Relaxed surfaces of ErScNb2Ru4 (P4/mmm)

Miller indices refer to the conventional cell with roughly a = 4.5 Å, c = 6.4 Å. A slab's termination, or an adsorbate's site, needn't be the most stable one. Unless it was free, the lattice is the bulk crystal's, which may come from another functional.

A (100) slab (3 Er, 6 Nb, 12 Ru and 3 Sc atoms), relaxed in r2SCAN with the first 8 atoms held:
24
Lattice="4.5301 0 0 0 6.4121 0 0 0 26.6052" pbc="T T F"
Er 0 0 12.17
Ru 2.265 1.636 12.17
Nb 0 3.206 12.17
Ru 2.265 4.776 12.17
Nb 2.265 0 14.435
Ru 0 1.636 14.435
Sc 2.265 3.206 14.435
Ru 0 4.776 14.435
Er 0 0 7.234
Ru 2.265 1.696 7.83
Nb 0 3.206 7.842
Ru 2.265 4.717 7.83
Nb 2.265 0 9.74
Ru 0 1.596 9.883
Ru 0 4.816 9.883
Sc 2.265 3.206 9.969
Er 0 0 16.655
Ru 2.265 1.65 16.724
Ru 2.265 4.762 16.724
Nb 0 3.206 16.835
Ru 0 1.577 18.822
Ru 0 4.835 18.822
Nb 2.265 0 18.857
Sc 2.265 3.206 19.2

A (112) slab (5 Er, 10 Nb, 20 Ru and 5 Sc atoms), relaxed in r2SCAN:
40
Lattice="6.4065 0 0 0 9.0642 0 0 0 24.391" pbc="T T F"
Er 0 4.545 7.238
Sc 0 9.054 7.451
Ru 1.64 2.239 7.82
Ru 4.767 2.239 7.82
Nb 3.203 4.577 7.849
Ru 1.677 6.821 7.846
Ru 4.73 6.821 7.846
Nb 3.203 9.035 7.808
Nb 0 2.3 9.772
Nb 0 6.781 9.81
Ru 1.565 4.56 9.914
Ru 4.841 4.56 9.914
Ru 1.582 9.047 9.902
Ru 4.825 9.047 9.902
Er 3.203 2.271 9.995
Sc 3.203 6.809 9.991
Er 0 0.008 12.196
Nb 3.203 0.008 12.196
Ru 1.599 2.31 12.232
Ru 4.807 2.31 12.232
Sc 0 4.54 12.196
Nb 3.203 4.54 12.196
Ru 1.599 6.77 12.159
Ru 4.807 6.77 12.159
Sc 3.203 2.271 14.4
Er 3.203 6.809 14.396
Ru 1.582 0.033 14.489
Ru 4.825 0.033 14.489
Ru 1.565 4.52 14.477
Ru 4.841 4.52 14.477
Nb 0 2.299 14.581
Nb 0 6.78 14.619
Ru 1.677 2.259 16.545
Ru 4.73 2.259 16.545
Nb 3.203 4.503 16.542
Nb 3.203 0.045 16.583
Ru 1.64 6.841 16.571
Ru 4.767 6.841 16.571
Sc 0 0.026 16.94
Er 0 4.535 17.153

A (113) slab (12 Er, 24 Nb, 48 Ru and 12 Sc atoms), relaxed in r2SCAN:
96
Lattice="6.4065 0 0 0 23.1053 0 0 0 25.9476" pbc="T T F"
Er 3.203 20.568 7.501
Nb 0 20.898 7.92
Ru 1.551 11.372 8.291
Ru 4.855 11.372 8.291
Sc 0 13.486 8.332
Ru 1.592 22.707 8.35
Ru 4.814 22.707 8.35
Sc 3.203 1.917 8.383
Nb 0 1.752 8.725
Nb 3.203 13.261 8.655
Er 3.203 6.254 8.945
Er 0 17.715 8.932
Ru 1.696 15.517 9.141
Ru 4.711 15.517 9.141
Ru 1.533 3.95 9.168
Ru 4.874 3.95 9.168
Nb 0 6.217 9.597
Nb 3.203 17.766 9.556
Ru 1.613 20.016 9.83
Ru 4.793 20.016 9.83
Ru 1.511 8.324 9.939
Ru 4.895 8.324 9.939
Sc 3.203 10.516 10.109
Nb 0 10.63 10.164
Nb 3.203 22.259 10.342
Sc 0 22.281 10.524
Ru 1.595 12.865 10.718
Ru 4.812 12.865 10.718
Ru 1.622 1.359 10.787
Ru 4.785 1.359 10.787
Nb 3.203 3.634 11.09
Nb 0 15.141 11.062
Er 3.203 15.127 11.294
Er 0 3.593 11.352
Ru 1.642 5.823 11.642
Ru 4.765 5.823 11.642
Ru 1.576 17.411 11.61
Ru 4.831 17.411 11.61
Nb 3.203 7.941 11.892
Nb 0 19.482 11.965
Sc 0 8.025 12.117
Sc 3.203 19.583 12.125
Ru 1.618 10.206 12.413
Ru 4.789 10.206 12.413
Ru 1.632 21.755 12.524
Ru 4.774 21.755 12.524
Nb 3.203 12.345 12.803
Er 0 12.403 12.919
Er 3.203 0.939 13.029
Nb 0 0.996 13.145
Ru 1.571 14.691 13.424
Ru 4.835 14.691 13.424
Ru 1.586 3.136 13.534
Ru 4.821 3.136 13.534
Sc 3.203 5.316 13.83
Sc 0 16.864 13.823
Nb 3.203 16.964 13.983
Nb 0 5.4 14.056
Ru 1.561 7.519 14.306
Ru 4.845 7.519 14.306
Ru 1.628 19.036 14.337
Ru 4.779 19.036 14.337
Er 3.203 9.748 14.596
Er 0 21.319 14.654
Nb 0 9.707 14.857
Nb 3.203 21.305 14.886
Ru 1.609 0.476 15.23
Ru 4.798 0.476 15.23
Ru 1.581 11.983 15.16
Ru 4.825 11.983 15.16
Sc 3.203 14.166 15.423
Nb 0 14.188 15.605
Nb 3.203 2.712 15.784
Sc 0 2.826 15.838
Ru 1.692 5.018 16.008
Ru 4.715 5.018 16.008
Ru 1.59 16.431 16.117
Ru 4.817 16.431 16.117
Nb 3.203 7.125 16.35
Nb 0 18.681 16.392
Ru 1.671 9.391 16.78
Ru 4.736 9.391 16.78
Ru 1.508 20.93 16.807
Ru 4.899 20.93 16.807
Er 0 7.087 17.003
Er 3.203 18.731 17.015
Nb 3.203 11.59 17.222
Nb 0 0.08 17.292
Sc 0 11.424 17.565
Ru 1.611 13.74 17.598
Ru 4.796 13.74 17.598
Sc 3.203 22.961 17.615
Ru 1.652 1.97 17.656
Ru 4.755 1.97 17.656
Nb 3.203 15.549 18.028
Er 0 15.879 18.447

A (111) slab (8 Er, 16 Nb, 32 Ru and 8 Sc atoms), relaxed in r2SCAN:
64
Lattice="6.4065 0 0 0 14.3354 0 0 0 26.7423" pbc="T T F"
Sc 0 1.238 7.718
Nb 3.203 1.055 7.925
Er 3.203 4.28 8.646
Ru 1.544 6.406 8.602
Ru 4.862 6.406 8.602
Er 0 11.313 8.642
Ru 1.64 13.653 8.616
Ru 4.766 13.653 8.616
Nb 0 4.469 9.134
Nb 3.203 11.533 9.248
Ru 1.604 2.123 9.733
Ru 4.803 2.123 9.733
Ru 1.667 9.453 9.886
Ru 4.74 9.453 9.886
Nb 3.203 7.174 10.383
Sc 0 7.319 10.408
Nb 0 14.23 10.566
Sc 3.203 0.009 10.712
Ru 1.626 5.016 11.152
Ru 4.78 5.016 11.152
Ru 1.577 12.188 11.272
Ru 4.83 12.188 11.272
Nb 3.203 2.958 11.834
Nb 0 10.097 11.786
Er 0 2.822 11.926
Er 3.203 9.989 12.046
Ru 1.588 7.814 12.605
Ru 4.818 7.814 12.605
Ru 1.585 0.675 12.722
Ru 4.822 0.675 12.722
Nb 0 5.777 13.248
Sc 3.203 5.779 13.301
Sc 0 12.871 13.441
Nb 3.203 12.873 13.494
Ru 1.619 3.64 14.02
Ru 4.788 3.64 14.02
Ru 1.615 10.836 14.138
Ru 4.791 10.836 14.138
Er 0 8.661 14.697
Er 3.203 1.493 14.817
Nb 0 1.357 14.909
Nb 3.203 8.553 14.957
Ru 1.626 6.462 15.47
Ru 4.78 6.462 15.47
Ru 1.577 13.634 15.59
Ru 4.829 13.634 15.59
Sc 0 4.306 16.03
Nb 3.203 4.42 16.176
Sc 3.203 11.331 16.334
Nb 0 11.477 16.359
Ru 1.536 9.197 16.856
Ru 4.87 9.197 16.856
Ru 1.6 2.191 17.01
Ru 4.807 2.191 17.01
Nb 0 7.117 17.495
Nb 3.203 14.181 17.609
Er 0 0.034 18.097
Ru 1.563 4.997 18.126
Ru 4.844 4.997 18.126
Er 3.203 7.337 18.1
Ru 1.659 12.245 18.141
Ru 4.748 12.245 18.141
Nb 0 3.26 18.818
Sc 3.203 3.076 19.025
